Relaxed surfaces of FeTaSe3 (P21/m)

Miller indices refer to the conventional cell with roughly a = 7.6 Å, b = 3.4 Å, c = 9.9 Å, beta = 112.3°. A slab's termination, or an adsorbate's site, needn't be the most stable one. Unless it was free, the lattice is the bulk crystal's, which may come from another functional.

A (100) slab (4 Fe, 12 Se and 4 Ta atoms), relaxed in r2SCAN+rVV10:
20
Lattice="3.5097 0 0 0 9.862 0 0 0 25.2687" pbc="T T F"
Se 2.632 2.324 7.431
Se 2.632 6.035 8.066
Se 0.877 9.2 8.084
Ta 0.877 1.75 9.226
Fe 2.632 3.876 9.212
Fe 0.877 5.988 9.718
Ta 2.632 8.117 9.71
Se 2.632 0.671 10.858
Se 0.877 3.83 10.865
Se 0.877 7.543 11.497
Se 2.632 5.328 13.772
Se 0.877 2.338 14.411
Se 2.632 9.041 14.404
Ta 0.877 4.754 15.559
Fe 2.632 6.883 15.551
Ta 2.632 1.259 16.042
Fe 0.877 8.995 16.057
Se 2.632 3.671 17.185
Se 0.877 6.836 17.203
Se 0.877 0.685 17.838
